Relaxed structures from a DFT study of the aqueous equilibrium [ReO2(O2)(OH)(H2O)] ⇌ [ReO3(O2)]⁻ + H2O + H⁺; ligand, in any protonation state: peroxide

They can include metastable forms and fragments. Learned potentials proposed many of the starting structures.

A dissolved species (3 H, 6 O and 1 Re atoms, singlet), relaxed in B3LYP-D4 in a continuum of water:
10
pbc="F F F"
Re 0.959 0.577 -0.443
O 0.037 0.63 1.294
O -0.921 -0.337 1.72
O 0.273 1 -1.958
O -0.478 -1.168 -0.648
O 1.799 1.99 0.045
O 2.18 -0.606 -0.656
H -1.735 0.201 1.789
H -1.144 -1.028 -1.342
H -0.972 -1.257 0.199

A dissolved species (1 H, 5 O and 1 Re atoms, singlet), relaxed in B3LYP-D4 in a continuum of water:
7
pbc="F F F"
Re 0.392 0.715 -0.202
O -0.654 -1.528 0.815
O -1.084 -0.169 0.604
O -0.058 2.346 -0.423
O 1.764 0.629 0.815
O 0.769 0.012 -1.713
H -1.129 -2.005 0.103

A dissolved species (3 H, 6 O and 1 Re atoms, singlet), relaxed in B3LYP-D4 in a continuum of water:
10
pbc="F F F"
Re 0.434 -0.171 0.854
O 1.114 1.447 -0.06
O 0.271 1.698 1.126
O 0.939 -1.309 -0.55
O -1.239 0.414 -0.785
O -1.017 -0.768 1.547
O 1.65 -0.608 1.95
H 0.633 -1.127 -1.456
H -0.911 0.718 -1.648
H -1.874 -0.296 -0.978

A dissolved species with 12 outer waters (27 H, 18 O and 1 Re atoms, singlet), relaxed in B3LYP-D4 in a continuum of water:
46
pbc="F F F"
Re 0.835 -2.582 2.158
O 2.258 -1.211 2.346
O 1.284 -1.251 3.459
O 1.212 -2.92 0.394
O -0.097 -0.675 1.198
O -0.85 -2.842 2.424
O 1.564 -3.949 2.866
H 1.527 -2.219 -0.302
H 0.569 -0.072 0.774
H -0.745 -0.912 0.473
O -0.589 2.728 -0.729
H -0.831 3.666 -0.699
H -1.395 2.239 -1.038
O 1.569 1.066 -0.043
H 2.141 1.49 0.649
H 0.894 1.732 -0.29
O -2.625 1.156 -1.6
H -2.496 0.258 -1.2
H -3.559 1.383 -1.474
O 1.969 -1.23 -1.345
H 1.923 -0.324 -0.936
H 2.886 -1.363 -1.629
O -1.211 1.808 2.003
H -1.023 0.864 1.82
H -0.971 2.246 1.162
O 0.848 2.463 -3.17
H 0.418 2.616 -2.299
H 1.666 1.988 -2.957
O -0.326 -1.721 -2.911
H -0.575 -0.877 -3.361
H 0.538 -1.539 -2.486
O -1.169 0.697 -3.972
H -0.415 1.305 -3.795
H -1.796 0.894 -3.244
O -1.847 -1.271 -0.706
H -2.327 -2.062 -0.364
H -1.336 -1.558 -1.508
O -2.935 -3.458 0.552
H -3.829 -3.345 0.911
H -2.34 -3.344 1.318
O 0.965 1.641 3.741
H 0.184 1.823 3.166
H 1.006 0.667 3.766
O 2.969 2.229 1.972
H 3.761 1.73 2.224
H 2.303 2.034 2.682

A dissolved species with 12 outer waters (27 H, 18 O and 1 Re atoms, singlet), relaxed in B3LYP-D4 in a continuum of water:
46
pbc="F F F"
Re -0.612 -2.038 2.472
O 0.369 -0.321 2.404
O -0.83 -0.302 3.272
O 0.162 -2.844 1.016
O -1.656 -0.829 0.739
O -2.228 -2.601 2.623
O 0.238 -2.854 3.701
H -0.069 -2.771 -0.008
H -1 -0.533 0.047
H -2.299 -1.408 0.251
O 2.455 -0.843 0.03
H 2.518 0.016 0.509
H 2.041 -1.463 0.654
O -3.085 -2.629 -0.701
H -2.252 -2.875 -1.155
H -3.666 -2.295 -1.401
O 0.008 2.535 -0.143
H -0.766 2.352 0.439
H -0.286 3.281 -0.717
O -1.208 4.524 -1.63
H -2.09 4.191 -1.328
H -1.192 4.364 -2.586
O -2.281 1.81 1.272
H -2.184 0.834 1.172
H -2.359 1.971 2.225
O -0.381 -2.76 -1.433
H -0.308 -1.814 -1.67
H 0.349 -3.227 -1.932
O -3.521 3.496 -0.538
H -3.161 2.837 0.102
H -4.078 2.984 -1.143
O 3.635 -2.122 -2.104
H 3.273 -1.598 -1.351
H 3.755 -1.482 -2.821
O 2.152 1.606 1.331
H 1.48 2.044 0.756
H 1.607 1.14 1.993
O 0.088 -0.005 -1.159
H 0.964 -0.295 -0.814
H 0.049 0.959 -0.944
O 3.962 3.406 2.401
H 3.45 4.072 2.884
H 3.286 2.783 2.043
O 1.675 -3.952 -2.643
H 1.583 -4.046 -3.603
H 2.41 -3.299 -2.512

A dissolved species (5 O and 1 Re atoms, charge -1, singlet), relaxed in B3LYP-D4 in a continuum of water:
6
pbc="F F F"
Re 0.167 0.091 0.207
O -0.753 -1.266 -0.907
O -1.042 0.141 -1.308
O -0.418 -0.363 1.763
O 0.249 1.828 0.24
O 1.797 -0.432 0.005

A dissolved species with 12 outer waters (24 H, 17 O and 1 Re atoms, charge -1, singlet), relaxed in B3LYP-D4 in a continuum of water:
42
pbc="F F F"
Re 0.913 2.791 2.028
O -0.167 1.863 0.619
O -0.066 3.338 0.457
O 0.007 2.351 3.426
O 1.469 4.403 2.323
O 2.342 1.83 1.911
O -0.849 -3.365 -3.077
H -0.978 -4.297 -2.846
H -0.435 -2.954 -2.275
O -3.196 -1.945 -3.17
H -2.373 -2.495 -3.178
H -3.503 -1.939 -4.09
O 0.542 -1.181 2.616
H 0.677 -1.666 3.444
H 1.235 -1.52 2.001
O 2.879 1.002 -2.413
H 1.91 0.837 -2.277
H 3.14 0.404 -3.131
O 2.332 -2.022 0.675
H 2.93 -2.77 0.821
H 2.911 -1.246 0.433
O 0.106 -2.014 -0.941
H -0.603 -1.934 -0.25
H 0.94 -2.129 -0.429
O -1.71 -1.695 1.075
H -2.132 -0.822 0.887
H -0.993 -1.5 1.722
O 3.751 0.179 0.067
H 3.336 0.822 0.674
H 3.483 0.475 -0.838
O -2.529 0.613 -2.316
H -2.759 -0.293 -2.631
H -1.547 0.621 -2.262
O 0.255 0.568 -1.81
H 0.186 1.066 -0.966
H 0.227 -0.382 -1.527
O -2.76 0.799 0.44
H -2.777 0.731 -0.546
H -1.928 1.284 0.619
O -1.352 4.453 4.872
H -1.993 4.029 5.461
H -0.926 3.71 4.402

A dissolved species with 12 outer waters (24 H, 17 O and 1 Re atoms, charge -1, singlet), relaxed in B3LYP-D4 in a continuum of water:
42
pbc="F F F"
Re -0.78 0.106 2.904
O -1.264 -1.539 1.879
O -1.385 -0.282 1.098
O -1.956 0.07 4.151
O -0.539 1.792 2.523
O 0.737 -0.432 3.504
O -2.859 0.211 -2.935
H -3.603 -0.41 -2.936
H -3.124 0.932 -2.305
O -0.699 -0.748 -1.61
H -0.892 -0.566 -0.668
H -1.499 -0.442 -2.112
O 1.648 0.476 -2.082
H 2.024 0.208 -2.933
H 0.763 0.03 -2.013
O 1.199 -2.602 0.923
H 0.342 -2.305 1.292
H 0.978 -2.91 0.014
O -1.202 3.071 0.074
H -1.033 2.638 0.934
H -0.326 3.049 -0.385
O 0.427 -3.235 -1.678
H -0.024 -2.358 -1.756
H 1.17 -3.189 -2.298
O -3.438 2.151 -1.13
H -3.872 2.935 -1.497
H -2.601 2.488 -0.711
O 1.355 3.007 -0.968
H 1.733 2.79 -0.083
H 1.469 2.172 -1.474
O 2.651 -0.334 0.379
H 2.116 -1.134 0.616
H 2.363 -0.094 -0.532
O -3.875 -2.446 2.431
H -2.967 -2.142 2.217
H -4.084 -3.089 1.738
O 2.202 2.127 1.549
H 1.319 2.101 1.961
H 2.35 1.203 1.232
O 5.337 -0.913 0.444
H 5.472 -1.659 -0.157
H 4.365 -0.731 0.401
